Relaxed crystal structures

SbTe5 (P2/m), relaxed in optB86b-vdW:
{"group": "P2/m", "cell": {"a": 5.908, "b": 4.457, "c": 7.279, "beta": 94.66}, "sites": [["Sb", "1a", 0, 0, 0], ["Te", "1f", 0, 0.5, 0.5], ["Te", "2m", 0.3162, 0, 0.6803], ["Te", "2n", 0.3141, 0.5, 0.1733]]}

SbSI (P3m1), relaxed in optB86b-vdW:
{"group": "P3m1", "cell": {"a": 4.045, "c": 6.524}, "sites": [["Sb", "1a", 0, 0, 0], ["S", "1b", "1/3", "2/3", 0.2054], ["I", "1c", "2/3", "1/3", 0.6714]]}

Sb2Se3 (P31m), relaxed in optB86b-vdW:
{"group": "P31m", "cell": {"a": 6.705, "c": 4.188}, "sites": [["Sb", "2b", "1/3", "2/3", 0.342], ["Se", "3c", 0.3367, 0, 0.0031]]}

W4Sb2Se11 (P3), relaxed in optB86b-vdW:
{"group": "P3", "cell": {"a": 6.617, "c": 11.326}, "sites": [["Sb", "1b", "1/3", "2/3", 0.126], ["Sb", "1c", "2/3", "1/3", 0.1249], ["Se", "3d", 0.325, -0.0005, 0.0072], ["Se", "1a", 0, 0, 0.3989], ["Se", "3d", 0.5004, -0.0006, 0.401], ["W", "1b", "1/3", "2/3", 0.5494], ["W", "3d", 0.3325, 0.1656, 0.5487], ["Se", "1a", 0, 0, 0.6979], ["Se", "3d", 0.5015, 0.0005, 0.6975]]}

W4Sb2Se11 (P1), relaxed in optB86b-vdW:
{"group": "P1", "cell": {"a": 6.623, "b": 6.622, "c": 11.363, "alpha": 81.78, "beta": 98.34, "gamma": 120.02}, "sites": [["Sb", "1a", 0.342, 0.6545, 0.12], ["Sb", "1a", 0.6752, 0.3218, 0.1232], ["Se", "1a", -0.0154, 0.3386, -0.0004], ["Se", "1a", 0.3216, 0.01, 0.9999], ["Se", "1a", 0.6541, 0.6717, 0.9976], ["Se", "1a", 0.0545, 0.9428, 0.3993], ["Se", "1a", 0.5551, 0.9432, 0.4016], ["Se", "1a", 0.0572, 0.4441, 0.4016], ["Se", "1a", 0.555, 0.4436, 0.4016], ["W", "1a", 0.4153, 0.5865, 0.5517], ["W", "1a", 0.4125, 0.086, 0.5507], ["W", "1a", 0.9139, 0.5856, 0.5507], ["W", "1a", 0.9144, 0.0857, 0.5505], ["Se", "1a", 0.1042, 0.8934, 0.7007], ["Se", "1a", 0.6062, 0.8974, 0.7009], ["Se", "1a", 0.1071, 0.395, 0.7009], ["Se", "1a", 0.6063, 0.3945, 0.702]]}

W4Sb2Se11 (R3), relaxed in optB86b-vdW:
{"group": "R3", "cell": {"a": 6.623, "c": 33.683}, "sites": [["Sb", "3a", "1/3", "2/3", 0.043], ["Sb", "3a", "2/3", "1/3", 0.0408], ["Se", "9b", 0.3308, -0.0049, 0.0012], ["Se", "3a", 0, 0, 0.1343], ["Se", "9b", 0.5006, -0.0004, 0.1351], ["W", "3a", "1/3", "2/3", 0.185], ["W", "9b", 0.3321, 0.1652, 0.1847], ["Se", "3a", 0, 0, 0.2349], ["Se", "9b", 0.5018, 0.0006, 0.2347]]}

Mo4Sb2Te11 (R3), relaxed in optB86b-vdW:
{"group": "R3", "cell": {"a": 7.101, "c": 35.003}, "sites": [["Sb", "3a", "1/3", "2/3", 0.0444], ["Sb", "3a", "2/3", "1/3", 0.0415], ["Te", "9b", 0.3199, -0.0068, 0.0007], ["Te", "3a", 0, 0, 0.1285], ["Te", "9b", 0.5029, 0.0015, 0.13], ["Mo", "3a", "2/3", "1/3", 0.1815], ["Mo", "9b", 0.1629, 0.3304, 0.181], ["Te", "3a", 0, 0, 0.2334], ["Te", "9b", 0.5028, -0.0014, 0.2327]]}

Re4Sb2Se11 (P1), relaxed in optB86b-vdW:
{"group": "P1", "cell": {"a": 6.645, "b": 6.755, "c": 10.868, "alpha": 91.61, "beta": 80.38, "gamma": 118.99}, "sites": [["Re", "1a", 0.0105, 0.2085, 0], ["Re", "1a", 0.4325, 0.183, -0.0059], ["Re", "1a", 0.9843, 0.7917, 0.0031], ["Re", "1a", 0.5653, 0.8183, 0.0066], ["Se", "1a", 0.7953, 0.9225, 0.1802], ["Se", "1a", 0.2629, 0.8752, 0.1562], ["Se", "1a", 0.3123, 0.4224, 0.1341], ["Se", "1a", 0.7743, 0.3898, 0.1182], ["Se", "1a", 0.1987, 0.0774, 0.823], ["Se", "1a", 0.7366, 0.1255, 0.8435], ["Se", "1a", 0.6867, 0.579, 0.8655], ["Se", "1a", 0.2208, 0.611, 0.8841], ["Sb", "1a", -0.0195, 0.4904, 0.4246], ["Sb", "1a", 0.3135, 0.169, 0.4213], ["Se", "1a", 0.9381, 0.8157, 0.5412], ["Se", "1a", 0.6053, 0.1442, 0.5454], ["Se", "1a", 0.2575, 0.4663, 0.5609]]}

W4Sb2Se8S3 (R3), relaxed in optB86b-vdW:
{"group": "R3", "cell": {"a": 6.592, "c": 33.262}, "sites": [["Sb", "3a", "1/3", "2/3", 0.0381], ["Sb", "3a", "2/3", "1/3", 0.0376], ["S", "9b", 0.3632, -0.0015, -0.0012], ["Se", "3a", 0, 0, 0.1325], ["Se", "9b", 0.5011, 0.0005, 0.1332], ["W", "3a", "2/3", "1/3", 0.1838], ["W", "9b", 0.1653, 0.3323, 0.1836], ["Se", "3a", 0, 0, 0.2346], ["Se", "9b", 0.5015, -0.0004, 0.2344]]}

W4Sb2Se11 (P1), relaxed in r2SCAN+rVV10:
{"group": "P1", "cell": {"a": 6.621, "b": 6.622, "c": 11.523, "alpha": 81.71, "beta": 98.28, "gamma": 120}, "sites": [["Sb", "1a", 0.342, 0.6545, 0.117], ["Sb", "1a", 0.6752, 0.3202, 0.1192], ["Se", "1a", 0.9866, 0.3471, 0.9981], ["Se", "1a", 0.3307, 0.0095, 0.9974], ["Se", "1a", 0.6486, 0.6653, 0.9978], ["Se", "1a", 0.0539, 0.9383, 0.4032], ["Se", "1a", 0.5543, 0.9386, 0.4049], ["Se", "1a", 0.0561, 0.4392, 0.4049], ["Se", "1a", 0.5545, 0.439, 0.4049], ["W", "1a", 0.4135, 0.5815, 0.5513], ["W", "1a", 0.4113, 0.0811, 0.5506], ["W", "1a", 0.9125, 0.5807, 0.5505], ["W", "1a", 0.9127, 0.0807, 0.5503], ["Se", "1a", 0.1021, 0.8884, 0.6968], ["Se", "1a", 0.6038, 0.8918, 0.6969], ["Se", "1a", 0.1047, 0.3896, 0.697], ["Se", "1a", 0.604, 0.3895, 0.6978]]}

W4Sb2Se11 (P312), relaxed in optB86b-vdW:
{"group": "P312", "cell": {"a": 6.672, "c": 30.37}, "sites": [["Se", "1a", 0, 0, 0], ["Se", "1c", "1/3", "2/3", 0], ["Se", "1e", "2/3", "1/3", 0], ["Sb", "6l", 0.3333, 0.0001, 0.0648], ["Se", "6l", 0.6652, -0.0013, 0.1192], ["Se", "2h", "1/3", "2/3", 0.2299], ["Se", "6l", 0.3333, 0.1651, 0.2302], ["W", "2i", "2/3", "1/3", 0.2852], ["W", "6l", 0.1677, 0.3337, 0.2852], ["Se", "2h", "1/3", "2/3", 0.3403], ["Se", "6l", 0.3332, 0.1659, 0.3403], ["Se", "2i", "2/3", "1/3", 0.4449], ["Se", "6l", 0.1667, 0.3333, 0.4449], ["W", "1d", "1/3", "2/3", 0.5], ["W", "3k", 0.8333, 0.1667, 0.5]]}
